Relaxed point defects in ScBe3N3 (P63/mmc)

Each is one defect in a periodic cell, named by the atoms that it adds and removes. Nearby atoms may have rearranged, and its site needn't be the most stable one. Unless it was free, the lattice is the bulk crystal's, which may come from another functional.

N in place of one Sc atom (Be54N55Sc17, charge -4), loosely relaxed in r2SCAN:
126
Lattice="8.9066 0 0 4.4533 7.7133 0 0 0 14.8953" pbc="T T T"
Sc 1.483 2.526 -0.001
Sc 3.014 5.218 0.001
Sc 10.436 7.708 0.006
N 0.836 0.696 0.493
N 7.388 5.997 1.341
N 10.379 5.99 1.348
N 4.459 0.873 1.355
N 3.002 3.445 1.368
N 5.945 3.425 1.35
N 8.907 3.416 1.379
N 7.295 0.874 1.533
N 4.447 5.92 1.516
N 1.69 0.882 1.69
Be 8.838 1.62 1.992
Be 7.368 4.247 2.021
Be 10.414 4.264 2.033
Be 8.868 6.902 2.031
Be 11.943 6.895 2.025
Be 5.896 1.715 2.06
Be 3.081 1.786 2.069
Be 4.444 4.265 2.058
Be 5.906 6.798 2.072
Be 1.489 0.856 3.476
Be 7.375 0.859 3.473
Be 4.436 5.964 3.49
Be 8.899 3.4 3.559
Be 10.391 6 3.595
Be 4.447 0.861 3.731
N 2.987 1.724 3.737
N 5.899 1.72 3.736
N 8.876 1.698 3.684
Be 2.971 3.425 3.717
Be 5.921 3.418 3.696
N 4.443 4.254 3.733
N 7.411 4.269 3.695
N 10.38 4.275 3.695
Be 7.409 5.985 3.671
N 5.928 6.816 3.723
N 8.891 6.848 3.699
N 11.854 6.84 3.699
Be 8.886 1.681 5.322
Be 10.357 4.287 5.349
Be 5.903 6.852 5.345
Be 11.879 6.862 5.334
Be 2.938 1.698 5.361
Be 5.954 1.698 5.364
Be 4.449 4.306 5.362
Be 7.435 4.269 5.352
Be 8.904 6.831 5.358
N 1.471 0.846 6.097
N 4.441 0.839 6.083
N 7.408 0.848 6.106
N 2.95 3.423 6.083
N 5.933 3.421 6.087
N 8.892 3.424 6.09
N 4.441 5.989 6.108
N 7.417 5.983 6.082
N 10.371 5.987 6.09
Sc 4.443 2.564 7.431
Sc 7.414 2.564 7.447
Sc 10.38 2.559 7.439
Sc 5.929 5.138 7.445
Sc 11.869 5.138 7.442
Sc 7.408 7.707 7.441
Sc 10.382 7.708 7.445
Sc 13.353 7.707 7.443
Sc 8.893 5.137 7.453
N 2.972 1.717 8.783
N 5.924 1.718 8.79
N 8.901 1.714 8.77
N 4.451 4.275 8.789
N 7.41 4.281 8.799
N 10.393 4.282 8.784
N 5.935 6.853 8.772
N 8.901 6.863 8.789
N 11.87 6.854 8.776
Be 7.434 0.846 9.548
Be 4.439 0.872 9.538
Be 2.976 3.414 9.536
Be 5.904 3.409 9.533
Be 8.916 3.401 9.517
Be 7.398 6.025 9.521
Be 10.402 6.007 9.528
Be 1.457 0.844 9.558
Be 4.451 6.016 9.553
N 8.904 3.475 11.132
Be 7.428 4.293 11.123
N 7.451 5.983 11.141
N 7.402 0.849 11.171
N 1.486 0.86 11.18
N 4.448 0.856 11.191
N 2.966 3.431 11.189
N 5.94 3.429 11.188
Be 10.378 4.295 11.231
N 4.439 5.993 11.181
N 10.378 5.998 11.16
Be 8.904 6.844 11.222
Be 2.941 1.701 11.321
Be 5.94 1.698 11.285
Be 4.446 4.3 11.3
Be 8.891 1.75 11.438
Be 5.956 6.837 11.438
Be 11.854 6.844 11.362
Be 7.491 0.803 12.845
Be 8.881 3.451 12.794
Be 7.423 5.984 12.805
Be 10.387 6 12.832
Be 1.349 0.803 12.86
Be 4.443 0.821 12.859
Be 2.944 3.446 12.852
Be 5.997 3.444 12.854
Be 4.447 6.104 12.861
N 8.865 1.809 13.254
N 5.99 6.784 13.294
N 11.825 6.834 13.416
N 2.993 1.734 13.514
N 5.952 1.702 13.533
N 4.451 4.294 13.528
N 7.422 4.275 13.547
N 10.385 4.305 13.503
N 8.893 6.856 13.519
Sc 2.789 0.044 14.892
Sc 7.555 2.408 14.873
Sc 4.488 2.579 14.89
Sc 8.886 5.142 14.863
Sc 5.887 5.227 14.872

N in place of one Sc atom (Be54N55Sc17, charge -1, atomic moments summing to 0.7 μB), loosely relaxed in r2SCAN:
126
Lattice="8.9066 0 0 4.4533 7.7133 0 0 0 14.8953" pbc="T T T"
Sc 8.896 5.136 0.011
Sc 5.901 5.198 0.027
Sc 5.954 0.015 0.133
Sc 7.459 2.489 0.083
Sc 2.994 5.091 0.189
N 4.434 0.85 1.349
N 2.95 3.394 1.363
N 5.929 3.429 1.355
N 8.905 3.416 1.366
N 7.406 6.004 1.36
N 10.382 5.989 1.382
N 1.517 0.876 1.458
N 4.443 5.944 1.492
N 7.343 0.917 1.605
Be 5.84 6.922 2.039
Be 8.915 1.612 2.061
Be 2.957 1.701 2.075
Be 5.921 1.763 2.128
Be 10.361 4.223 2.087
Be 4.504 4.26 2.111
Be 7.378 4.271 2.076
Be 8.85 6.885 2.074
Be 11.971 6.922 2.084
Be 7.392 0.883 3.506
Be 1.491 0.867 3.582
Be 4.446 5.991 3.594
Be 10.401 6.009 3.63
N 2.971 1.718 3.742
N 8.907 1.714 3.729
Be 2.97 3.425 3.739
Be 8.898 3.409 3.687
N 7.413 4.284 3.727
N 10.382 4.28 3.728
Be 7.399 6.01 3.668
N 5.926 6.857 3.717
N 8.896 6.858 3.722
N 11.866 6.852 3.734
Be 4.445 0.87 3.767
N 5.898 1.733 3.771
Be 5.929 3.43 3.835
N 4.445 4.272 3.753
Be 2.941 1.707 5.377
Be 5.958 1.686 5.39
Be 8.9 1.684 5.356
Be 4.431 4.32 5.386
Be 7.451 4.309 5.374
Be 10.377 4.304 5.378
Be 8.912 6.836 5.374
Be 5.916 6.875 5.354
Be 11.878 6.876 5.364
N 4.457 0.849 6.107
N 1.48 0.855 6.114
N 7.415 0.855 6.138
N 2.964 3.438 6.104
N 5.939 3.433 6.087
N 8.903 3.441 6.104
N 4.446 6 6.125
N 7.43 5.996 6.101
N 10.385 6.001 6.127
Sc 2.969 0.004 7.44
Sc 4.459 2.58 7.437
Sc 7.434 2.582 7.437
Sc 10.392 2.575 7.443
Sc 5.947 5.152 7.431
Sc 0.008 0.007 7.451
Sc 5.944 0.004 7.469
Sc 8.912 5.148 7.463
Sc 2.975 5.151 7.463
N 2.979 1.722 8.789
N 5.946 1.732 8.848
N 8.915 1.727 8.797
N 4.47 4.285 8.826
N 7.426 4.291 8.816
N 10.404 4.29 8.831
N 5.951 6.86 8.785
N 8.912 6.868 8.832
N 11.89 6.869 8.859
Be 1.495 0.851 9.543
Be 4.411 0.875 9.522
Be 7.474 0.896 9.527
Be 2.976 3.388 9.526
Be 5.956 3.45 9.505
Be 8.913 3.411 9.515
Be 4.519 6.015 9.519
Be 7.401 6.018 9.517
Be 10.399 6.005 9.523
Be 5.914 1.72 11.024
N 8.928 3.466 11.149
Be 4.454 4.267 11.08
Be 7.442 4.297 11.106
Be 10.408 4.285 11.086
N 7.464 5.995 11.149
Be 8.913 6.864 11.086
Be 11.899 6.861 11.071
N 1.504 0.864 11.182
N 4.458 0.862 11.174
N 7.431 0.882 11.178
N 2.98 3.43 11.179
N 5.953 3.435 11.166
N 4.485 5.986 11.154
N 10.409 6.009 11.169
Be 2.967 1.711 11.316
Be 8.965 1.752 11.311
Be 5.99 6.863 11.351
Be 7.408 1.305 12.729
Be 1.398 0.799 12.84
Be 4.518 0.802 12.832
Be 2.95 3.494 12.842
Be 5.978 3.464 12.834
Be 8.902 3.494 12.814
Be 4.667 5.851 12.76
Be 10.223 5.901 12.795
Be 7.452 5.975 12.811
N 8.89 1.833 13.37
N 11.96 6.679 13.41
N 6.014 6.79 13.368
N 2.963 1.708 13.53
N 5.969 1.708 13.569
N 4.463 4.295 13.566
N 7.427 4.286 13.558
N 10.41 4.321 13.561
N 8.954 6.854 13.556
N 12.468 7.418 14.23
Sc 10.331 2.471 14.881
Sc 4.452 2.557 14.888
Sc 7.319 7.709 14.875

N in place of one Sc atom (Be54N55Sc17, charge -3, atomic moments summing to 0.8 μB), loosely relaxed in r2SCAN:
126
Lattice="8.9066 0 0 4.4533 7.7133 0 0 0 14.8953" pbc="T T T"
Sc 2.79 0.045 0.003
Sc 11.924 5.261 -0.001
N 0.907 0.882 0.829
N 4.461 0.865 1.333
N 2.937 3.39 1.326
N 5.919 3.428 1.331
N 8.875 3.445 1.346
N 7.394 5.953 1.32
N 10.386 5.999 1.349
N 7.279 0.897 1.485
N 4.462 5.922 1.495
N 1.832 0.651 1.792
Be 8.715 1.702 1.947
Be 10.41 4.227 2.024
Be 7.385 4.263 2.025
Be 8.878 6.899 2.049
Be 11.954 6.91 2.02
Be 3.157 1.732 2.121
Be 5.883 1.708 2.054
Be 4.447 4.253 2.059
Be 5.978 6.632 2.133
Be 1.522 0.814 3.485
Be 7.391 0.852 3.488
Be 4.433 5.956 3.536
N 8.909 1.681 3.638
Be 8.912 3.391 3.586
Be 10.403 5.988 3.576
N 5.919 1.711 3.734
Be 5.929 3.409 3.713
N 4.442 4.245 3.728
N 7.423 4.249 3.705
N 10.387 4.264 3.691
N 8.905 6.838 3.711
N 11.865 6.84 3.692
Be 4.472 0.849 3.842
N 3.016 1.716 3.763
Be 2.972 3.414 3.77
Be 7.435 5.957 3.8
N 5.943 6.759 3.761
Be 8.905 1.667 5.301
Be 10.354 4.288 5.348
Be 11.877 6.86 5.332
Be 2.936 1.691 5.375
Be 5.983 1.7 5.364
Be 7.442 4.237 5.362
Be 4.457 4.3 5.362
Be 5.904 6.836 5.369
Be 8.934 6.813 5.368
N 1.474 0.84 6.092
N 4.452 0.832 6.064
N 7.417 0.844 6.09
N 2.954 3.42 6.072
N 5.94 3.414 6.08
N 8.898 3.417 6.079
N 4.444 5.982 6.107
N 7.428 5.973 6.071
N 10.376 5.984 6.091
Sc 1.475 2.556 7.434
Sc 4.447 2.56 7.423
Sc 7.422 2.556 7.445
Sc 2.963 5.134 7.44
Sc 5.933 5.131 7.448
Sc 4.449 7.706 7.441
Sc 7.414 7.705 7.439
Sc 10.388 7.706 7.447
Sc 8.899 5.132 7.458
N 2.973 1.715 8.775
N 5.928 1.718 8.784
N 8.905 1.712 8.771
N 4.452 4.272 8.785
N 7.413 4.279 8.8
N 10.393 4.278 8.787
N 5.937 6.854 8.769
N 8.902 6.862 8.789
N 11.872 6.855 8.777
Be 1.455 0.849 9.548
Be 7.434 0.849 9.547
Be 4.438 0.879 9.528
Be 2.974 3.414 9.52
Be 5.904 3.405 9.521
Be 8.91 3.398 9.512
Be 4.446 6.028 9.542
Be 7.391 6.032 9.516
Be 10.403 6.015 9.521
N 8.893 3.473 11.13
Be 7.413 4.304 11.102
N 7.43 5.999 11.143
N 1.474 0.867 11.177
N 4.44 0.864 11.18
N 7.403 0.861 11.176
N 2.961 3.442 11.17
N 5.93 3.437 11.172
Be 4.443 4.311 11.245
Be 10.37 4.302 11.19
N 4.439 6.006 11.175
N 10.368 6.006 11.152
Be 8.893 6.854 11.188
Be 2.936 1.711 11.3
Be 5.934 1.705 11.284
Be 8.884 1.752 11.412
Be 5.941 6.849 11.398
Be 11.846 6.853 11.356
Be 1.357 0.805 12.843
Be 4.43 0.821 12.844
Be 7.486 0.806 12.848
Be 2.965 3.485 12.818
Be 5.961 3.461 12.828
Be 8.834 3.472 12.775
Be 7.412 6.009 12.808
Be 10.372 6.012 12.819
Be 4.437 6.115 12.854
N 8.864 1.817 13.306
N 5.965 6.82 13.349
N 11.815 6.839 13.406
N 2.963 1.739 13.502
N 5.93 1.718 13.519
N 4.439 4.302 13.521
N 7.404 4.294 13.535
N 10.384 4.331 13.492
N 8.877 6.877 13.526
Sc 10.337 2.612 14.739
Sc 7.459 2.494 14.845
Sc 5.983 0.01 14.894
Sc 4.438 2.577 14.883
Sc 5.882 5.211 14.858
Sc 8.877 5.179 14.882

Be in place of one N atom (Be55N53Sc18, charge +1), loosely relaxed in r2SCAN:
126
Lattice="8.9066 0 0 4.4533 7.7133 0 0 0 14.8953" pbc="T T T"
Sc 1.494 2.579 -0.001
Sc 8.91 5.155 0.014
Sc 7.435 7.709 0.012
Sc 10.379 7.706 0.015
N 1.476 0.863 1.322
N 4.45 0.865 1.334
N 7.423 0.864 1.327
N 2.966 3.432 1.324
N 5.936 3.431 1.318
N 8.902 3.427 1.322
N 4.449 6.006 1.317
N 7.413 6.002 1.334
N 10.392 6.002 1.339
Be 2.976 1.719 2.061
Be 5.931 1.727 2.063
Be 8.907 1.724 2.063
Be 4.459 4.289 2.053
Be 7.415 4.283 2.06
Be 10.391 4.29 2.063
Be 5.933 6.852 2.059
Be 8.907 6.861 2.071
Be 11.879 6.851 2.063
Be 1.483 0.867 3.727
Be 4.457 0.867 3.749
Be 7.428 0.867 3.712
N 2.965 1.721 3.703
N 5.939 1.719 3.704
N 8.905 1.717 3.711
Be 2.971 3.438 3.713
N 4.45 4.289 3.701
N 7.42 4.287 3.701
N 10.392 4.287 3.702
Be 7.421 6.004 3.731
Be 10.396 6.006 3.738
N 5.934 6.863 3.703
N 8.904 6.859 3.702
N 11.876 6.864 3.704
Be 5.941 3.437 3.756
Be 8.908 3.435 3.754
Be 4.455 6.009 3.752
Be 8.908 6.858 5.335
Be 2.974 1.73 5.351
Be 5.942 1.729 5.353
Be 8.906 1.726 5.378
Be 4.453 4.286 5.354
Be 7.416 4.285 5.353
Be 10.403 4.287 5.351
Be 5.935 6.857 5.354
Be 11.882 6.861 5.353
N 4.456 0.872 6.033
N 5.939 3.437 6.036
N 8.91 3.449 6.042
N 4.449 6.023 6.045
N 7.415 6.005 6.04
N 10.396 6.01 6.036
N 1.491 0.871 6.069
N 7.419 0.87 6.08
N 2.971 3.444 6.064
Sc 1.503 2.577 7.418
Sc 4.461 2.582 7.429
Sc 7.415 2.581 7.433
Sc 2.984 5.145 7.421
Sc 5.936 5.143 7.432
Sc 8.908 5.144 7.355
Sc 4.465 7.71 7.432
Sc 7.435 7.71 7.36
Sc 10.382 7.71 7.371
N 2.972 1.678 8.817
N 5.934 1.679 8.816
N 4.449 4.271 8.817
N 7.435 4.299 8.812
N 10.375 4.29 8.822
N 5.97 6.848 8.8
N 8.908 6.846 8.8
N 11.853 6.852 8.811
Be 1.822 0.649 9.532
Be 7.103 0.664 9.529
Be 4.455 0.835 9.49
Be 2.967 3.423 9.502
Be 5.938 3.421 9.503
Be 8.901 3.807 9.524
Be 4.449 5.997 9.504
Be 7.432 6.001 9.489
Be 10.381 6.003 9.49
Be 8.925 1.709 10.093
N 1.406 0.897 11.113
N 7.497 0.893 11.123
N 8.908 3.331 11.109
Be 4.45 4.276 11.122
Be 8.906 6.85 11.115
N 4.455 0.851 11.155
Be 2.992 1.751 11.196
Be 5.908 1.75 11.203
N 2.981 3.429 11.156
N 5.927 3.429 11.158
Be 7.366 4.279 11.205
Be 10.44 4.277 11.175
N 4.454 5.981 11.159
N 7.427 5.997 11.154
N 10.391 5.995 11.155
Be 5.911 6.8 11.238
Be 11.897 6.8 11.217
Be 8.887 1.7 11.864
Be 1.601 0.795 12.84
Be 4.45 0.824 12.81
Be 7.292 0.78 12.841
Be 2.978 3.433 12.806
Be 5.922 3.433 12.807
Be 8.913 3.562 12.837
Be 4.449 5.973 12.809
Be 7.456 6.011 12.81
Be 10.362 6.004 12.811
N 2.966 1.694 13.474
N 5.939 1.691 13.476
N 8.912 1.712 13.461
N 4.452 4.281 13.514
N 7.44 4.286 13.47
N 10.376 4.287 13.478
N 5.95 6.862 13.464
N 8.907 6.852 13.52
N 11.861 6.859 13.473
Sc 4.453 2.569 14.872
Sc 7.417 2.575 14.887
Sc 5.943 5.145 14.872
Sc 11.871 5.144 14.877
Sc 4.452 7.709 14.889

Be in place of one N atom (Be55N53Sc18, charge +3), relaxed in r2SCAN:
126
Lattice="8.9066 0 0 4.4533 7.7133 0 0 0 14.8953" pbc="T T T"
Sc 2.988 0.019 -0.001
Sc 4.47 2.585 0.002
Sc 2.99 5.145 0.001
Sc 8.935 5.144 -0.001
Sc 5.963 5.153 0.045
N 1.489 0.9 1.347
N 2.966 3.424 1.345
N 8.948 3.407 1.349
N 5.964 3.42 1.406
N 4.46 6.023 1.406
N 7.464 6.022 1.43
N 4.48 0.872 1.465
N 7.499 0.9 1.515
N 10.42 6.013 1.462
Be 5.969 1.778 2.037
Be 9.031 1.784 1.974
Be 11.946 6.849 2.035
Be 8.913 6.856 2.021
Be 2.826 1.802 2.059
Be 10.398 4.116 2.059
Be 7.489 4.245 2.091
Be 4.445 4.278 2.086
Be 5.938 6.931 2.09
Be 4.33 0.948 3.318
Be 7.589 0.951 3.337
Be 10.411 5.845 3.318
Be 7.422 5.997 3.616
N 5.976 1.637 3.73
N 2.954 1.747 3.713
Be 5.954 3.469 3.706
N 4.463 4.29 3.731
N 7.435 4.3 3.736
N 10.413 4.253 3.713
Be 4.497 5.992 3.699
N 5.959 6.856 3.735
N 9.018 6.919 3.719
N 11.827 6.927 3.728
Be 2.992 3.441 3.804
Be 8.916 3.583 4.05
Be 5.963 0.014 4.108
Be 1.625 0.784 4.053
Be 3.088 1.748 5.368
Be 8.859 1.685 5.401
Be 5.957 1.809 5.429
Be 4.477 4.299 5.395
Be 7.37 4.325 5.392
Be 10.48 4.368 5.368
Be 5.947 6.784 5.391
Be 8.853 6.823 5.415
Be 11.969 6.824 5.428
N 1.477 0.867 5.936
N 8.914 3.413 5.938
N 4.478 0.869 6.103
N 7.446 0.87 6.086
N 3.003 3.446 6.059
N 5.953 3.441 6.077
N 4.474 6.004 6.078
N 7.433 6.004 6.085
N 10.416 6.012 6.102
Sc 5.961 0.013 7.45
Sc 1.509 2.582 7.391
Sc 0.025 0.015 7.467
Sc 2.989 0.014 7.452
Sc 4.473 2.584 7.481
Sc 7.447 2.583 7.468
Sc 2.992 5.149 7.482
Sc 5.957 5.151 7.491
Sc 8.929 5.15 7.454
N 2.978 1.73 8.776
N 5.967 1.732 8.811
N 8.943 1.736 8.769
N 4.479 4.3 8.826
N 7.452 4.298 8.806
N 10.41 4.285 8.776
N 5.964 6.877 8.805
N 8.923 6.867 8.797
N 11.907 6.873 8.81
Be 1.509 0.89 9.516
Be 4.472 0.863 9.528
Be 7.443 0.868 9.527
Be 2.967 3.425 9.521
Be 5.964 3.43 9.534
Be 8.948 3.432 9.516
Be 4.469 6.02 9.534
Be 7.457 6.018 9.527
Be 10.407 6.012 9.526
Be 5.959 1.724 11.148
Be 4.473 4.295 11.106
Be 7.443 4.296 11.129
Be 5.959 6.867 11.129
Be 11.896 6.867 11.146
N 1.509 0.87 11.166
N 4.478 0.869 11.175
N 7.445 0.87 11.172
Be 2.99 1.723 11.191
Be 8.926 1.724 11.196
N 2.993 3.441 11.167
N 5.963 3.442 11.179
N 8.93 3.443 11.165
Be 10.411 4.296 11.189
N 4.478 6.014 11.179
N 7.448 6.014 11.179
N 10.414 6.015 11.173
Be 8.927 6.866 11.161
Be 1.512 0.844 12.802
Be 4.48 0.872 12.822
Be 7.439 0.865 12.815
Be 3.019 3.457 12.804
Be 5.952 3.462 12.824
Be 8.91 3.456 12.802
Be 4.49 5.993 12.823
Be 7.432 6.003 12.828
Be 10.418 6.012 12.821
N 3.011 1.721 13.532
N 8.921 1.722 13.525
N 10.417 4.318 13.532
N 5.966 1.719 13.581
N 4.485 4.303 13.58
N 7.449 4.307 13.577
N 5.969 6.867 13.576
N 8.946 6.878 13.587
N 11.893 6.878 13.581
Sc 1.51 2.586 14.796
Sc 0.031 0.011 14.872
Sc 5.96 0.01 14.886
Sc 7.452 2.59 14.873

Be in place of one N atom (Be55N53Sc18, charge +5), loosely relaxed in r2SCAN:
126
Lattice="8.9066 0 0 4.4533 7.7133 0 0 0 14.8953" pbc="T T T"
Sc 2.985 0.017 0.002
Sc 8.934 5.143 0.002
Sc 5.956 5.151 0.057
N 1.459 0.905 1.345
N 8.936 3.379 1.346
N 2.958 3.42 1.356
N 5.96 3.424 1.408
N 4.462 6.019 1.409
N 4.477 0.877 1.462
N 7.514 0.911 1.542
N 7.463 6.021 1.464
N 10.421 6.008 1.463
Be 8.998 1.764 1.75
Be 5.911 1.819 2.01
Be 11.952 6.776 2.01
Be 8.925 6.864 2.016
Be 2.809 1.801 2.056
Be 10.388 4.102 2.056
Be 7.487 4.195 2.084
Be 4.442 4.277 2.077
Be 5.895 6.954 2.083
Be 7.303 0.787 3.172
Be 4.345 0.936 3.298
Be 10.407 5.865 3.301
Be 7.417 5.995 3.465
N 5.969 1.618 3.719
N 2.967 1.745 3.718
Be 5.944 3.469 3.689
N 4.463 4.289 3.726
N 7.43 4.292 3.738
N 10.418 4.265 3.719
Be 4.493 5.983 3.685
N 5.949 6.856 3.737
N 8.993 6.904 3.715
N 11.808 6.929 3.72
Be 3 3.444 3.754
Be 1.859 0.66 4.181
Be 8.925 3.848 4.18
Be 10.345 7.687 4.287
Be 3.134 1.82 5.384
Be 5.991 1.836 5.427
Be 4.479 4.298 5.399
Be 7.294 4.338 5.407
Be 10.567 4.372 5.385
Be 5.921 6.716 5.406
Be 8.797 6.789 5.404
Be 12.009 6.837 5.426
Be 8.898 1.707 5.626
N 1.474 0.888 5.893
N 8.929 3.4 5.895
N 4.497 0.873 6.084
N 7.486 0.893 6.063
N 5.954 3.447 6.085
N 3.023 3.457 6.075
N 4.479 6.002 6.085
N 7.418 5.994 6.103
N 10.428 6.025 6.085
Sc 5.96 0.013 7.44
Sc 2.993 0.014 7.452
Sc 1.542 2.601 7.461
Sc 4.486 2.588 7.491
Sc 7.431 2.595 7.528
Sc 3.004 5.156 7.49
Sc 5.96 5.152 7.517
Sc 8.931 5.153 7.452
Sc 4.481 7.706 7.527
N 2.989 1.73 8.777
N 5.974 1.731 8.808
N 8.954 1.741 8.774
N 4.482 4.301 8.841
N 7.463 4.303 8.811
N 10.415 4.294 8.777
N 5.974 6.883 8.81
N 8.932 6.872 8.771
N 11.907 6.879 8.807
Be 1.521 0.887 9.53
Be 4.482 0.861 9.53
Be 7.437 0.864 9.54
Be 2.987 3.438 9.534
Be 8.951 3.443 9.53
Be 4.472 6.012 9.549
Be 7.468 6.025 9.533
Be 10.409 6.021 9.529
Be 5.96 3.436 9.55
Be 4.477 4.297 11.098
Be 7.447 4.299 11.133
Be 5.964 6.869 11.133
N 1.515 0.872 11.167
N 4.482 0.869 11.172
N 7.447 0.871 11.172
Be 2.995 1.725 11.184
Be 5.961 1.726 11.159
Be 8.93 1.726 11.198
N 2.997 3.444 11.168
N 5.966 3.445 11.182
N 8.935 3.447 11.167
Be 10.415 4.3 11.183
N 4.482 6.015 11.181
N 7.454 6.017 11.18
N 10.416 6.018 11.172
Be 8.931 6.869 11.174
Be 11.899 6.868 11.158
Be 1.526 0.845 12.791
Be 4.475 0.873 12.816
Be 7.434 0.864 12.801
Be 3.03 3.461 12.793
Be 5.935 3.476 12.814
Be 8.918 3.469 12.792
Be 4.494 5.971 12.812
Be 7.43 6.003 12.826
Be 10.417 6.008 12.815
N 3.011 1.715 13.533
N 8.917 1.721 13.515
N 10.415 4.321 13.533
N 5.957 1.717 13.573
N 4.485 4.304 13.582
N 7.446 4.315 13.58
N 5.976 6.862 13.579
N 8.941 6.877 13.596
N 11.888 6.872 13.571
Sc 1.518 2.589 14.756
Sc 7.424 2.6 14.805
Sc 4.48 7.698 14.805
Sc 5.952 0.004 14.865
Sc 4.459 2.586 14.889
Sc 2.985 5.138 14.888

Be in place of one N atom (Be55N53Sc18, charge +2, atomic moments summing to 0.7 μB), loosely relaxed in r2SCAN:
126
Lattice="8.9066 0 0 4.4533 7.7133 0 0 0 14.8953" pbc="T T T"
Sc 1.495 2.581 0
Sc 8.912 5.154 0.014
Sc 7.434 7.711 0.011
Sc 10.382 7.707 0.014
N 1.475 0.857 1.319
N 4.449 0.859 1.329
N 7.423 0.858 1.32
N 2.964 3.424 1.317
N 5.936 3.424 1.309
N 8.902 3.419 1.317
N 4.45 5.999 1.31
N 7.414 5.995 1.328
N 10.391 5.995 1.332
Be 2.976 1.715 2.061
Be 5.932 1.722 2.063
Be 8.906 1.719 2.063
Be 4.458 4.288 2.051
Be 7.415 4.284 2.061
Be 10.392 4.289 2.062
Be 5.934 6.85 2.059
Be 8.907 6.859 2.07
Be 11.878 6.851 2.062
Be 1.483 0.862 3.716
Be 4.457 0.862 3.74
Be 7.427 0.862 3.711
N 2.965 1.717 3.701
N 5.939 1.716 3.703
N 8.905 1.714 3.709
Be 2.97 3.432 3.708
Be 5.941 3.431 3.74
Be 8.908 3.429 3.737
N 4.451 4.286 3.7
N 7.419 4.283 3.7
N 10.391 4.283 3.7
Be 4.455 6.004 3.733
Be 7.421 6 3.725
Be 10.396 6.002 3.733
N 5.933 6.857 3.7
N 8.904 6.855 3.7
N 11.877 6.859 3.702
Be 2.973 1.723 5.346
Be 5.939 1.724 5.35
Be 7.416 4.284 5.347
Be 10.399 4.285 5.346
Be 5.934 6.851 5.348
Be 8.908 6.855 5.331
Be 11.883 6.855 5.35
Be 8.908 1.72 5.37
Be 4.454 4.284 5.351
N 4.453 0.864 6.04
N 7.413 5.997 6.045
N 10.396 5.999 6.042
N 1.492 0.859 6.072
N 7.417 0.859 6.081
N 2.967 3.432 6.074
N 5.939 3.426 6.058
N 8.908 3.443 6.055
N 4.449 6.011 6.064
Sc 0.01 0 7.426
Sc 1.497 2.574 7.412
Sc 4.46 2.582 7.428
Sc 7.423 2.577 7.426
Sc 2.985 5.142 7.425
Sc 5.937 5.143 7.433
Sc 8.906 5.151 7.359
Sc 7.432 7.707 7.363
Sc 10.384 7.71 7.369
N 2.97 1.682 8.81
N 5.933 1.684 8.813
N 4.453 4.281 8.809
N 7.441 4.299 8.8
N 10.367 4.294 8.81
N 5.964 6.859 8.796
N 8.906 6.852 8.792
N 11.852 6.86 8.809
Be 1.822 0.656 9.538
Be 7.104 0.671 9.53
Be 4.454 0.838 9.493
Be 2.963 3.423 9.504
Be 5.942 3.423 9.506
Be 8.903 3.816 9.536
Be 4.451 6.005 9.507
Be 7.435 6.007 9.493
Be 10.377 6.009 9.492
Be 8.913 1.707 10.111
N 1.41 0.901 11.119
N 7.499 0.9 11.124
N 8.908 3.343 11.118
Be 4.451 4.281 11.122
Be 8.907 6.855 11.125
N 4.455 0.856 11.156
Be 2.995 1.757 11.199
Be 5.908 1.755 11.198
N 2.981 3.435 11.156
N 5.928 3.435 11.159
Be 7.365 4.285 11.212
Be 10.443 4.284 11.185
N 4.455 5.986 11.16
N 7.427 6.002 11.156
N 10.391 6.001 11.155
Be 5.91 6.804 11.233
Be 11.898 6.806 11.207
Be 8.897 1.712 11.878
Be 1.606 0.793 12.842
Be 4.453 0.829 12.811
Be 7.294 0.783 12.84
Be 2.98 3.437 12.806
Be 5.922 3.435 12.807
Be 8.912 3.572 12.841
Be 4.449 5.978 12.809
Be 7.455 6.014 12.811
Be 10.366 6.01 12.811
N 2.968 1.699 13.482
N 5.94 1.697 13.485
N 8.911 1.717 13.474
N 4.453 4.286 13.519
N 7.439 4.292 13.48
N 10.378 4.293 13.484
N 5.95 6.867 13.476
N 8.908 6.856 13.526
N 11.862 6.866 13.483
Sc 4.453 2.574 14.875
Sc 7.417 2.577 14.891
Sc 5.94 5.143 14.871
Sc 11.873 5.143 14.877
Sc 4.453 7.708 14.891
